Relaxed structures: RaGa2Br6

One point defect at a time was put into a sheet of RaGa2Br6: Br-on-Ga antisite; Ra vacancy. The perfect cell has 36 atoms. Its lattice was held, and the atoms relaxed.

A sheet of RaGa2Br6, relaxed in PBEsol:
36
Lattice="-7.6277 13.2116 0 -7.6277 -13.2116 0 0 0 17.2439" pbc="T T F"
Br -6.812 -10.849 6.456
Br -9.803 -8.494 6.456
Br -6.268 -7.081 6.456
Br -10.626 -4.243 6.456
Br -2.998 -4.243 6.456
Br -13.617 -1.888 6.456
Br -5.989 -1.888 6.456
Br -10.082 -0.475 6.456
Br -2.454 -0.475 6.456
Br -6.812 2.363 6.456
Br -9.803 4.718 6.456
Br -6.268 6.131 6.456
Ga -7.628 -8.808 7.412
Ga -11.442 -2.202 7.412
Ga -3.814 -2.202 7.412
Ga -7.628 4.404 7.412
Ra -3.814 -6.606 8.613
Ra -7.628 0 8.613
Ra 0 0 8.613
Ra -3.814 6.606 8.613
Ga -7.628 -8.808 9.815
Ga -11.442 -2.202 9.815
Ga -3.814 -2.202 9.815
Ga -7.628 4.404 9.815
Br -8.443 -10.849 10.77
Br -5.453 -8.494 10.77
Br -8.987 -7.081 10.77
Br -12.257 -4.243 10.77
Br -4.629 -4.243 10.77
Br -9.266 -1.888 10.77
Br -1.639 -1.888 10.77
Br -12.801 -0.475 10.77
Br -5.173 -0.475 10.77
Br -8.443 2.363 10.77
Br -5.453 4.718 10.77
Br -8.987 6.131 10.77

A neutral Ra vacancy in a sheet of RaGa2Br6, 36-atom cell, spin-polarized, relaxed in PBEsol:
35
Lattice="-7.6277 13.2116 0 -7.6277 -13.2116 0 0 0 17.2439" pbc="T T F"
Br -6.914 2.335 6.433
Br -9.776 4.82 6.433
Br -6.193 6.056 6.433
Br -9.744 -8.556 6.499
Br -2.974 -4.161 6.499
Br -10.165 -0.495 6.499
Br -6.157 -10.2 6.601
Br -13.383 -2.779 6.601
Br -3.343 -0.232 6.601
Br -6.604 -6.397 6.793
Br -9.865 -4.294 6.793
Br -6.413 -2.521 6.793
Ga -7.53 -8.521 7.358
Ga -11.242 -2.43 7.358
Ga -4.111 -2.261 7.358
Ga -7.628 4.404 7.408
Ra -11.413 -6.589 8.613
Ra -3.842 -6.589 8.613
Ra -7.628 -0.033 8.613
Ga -7.628 4.404 9.818
Ga -7.725 -8.521 9.868
Ga -4.013 -2.43 9.868
Ga -11.145 -2.261 9.868
Br -8.651 -6.397 10.433
Br -5.39 -4.294 10.433
Br -8.842 -2.521 10.433
Br -9.098 -10.2 10.625
Br -1.873 -2.779 10.625
Br -11.912 -0.232 10.625
Br -5.511 -8.556 10.727
Br -12.282 -4.161 10.727
Br -5.09 -0.495 10.727
Br -8.341 2.335 10.793
Br -5.48 4.82 10.793
Br -9.063 6.056 10.793
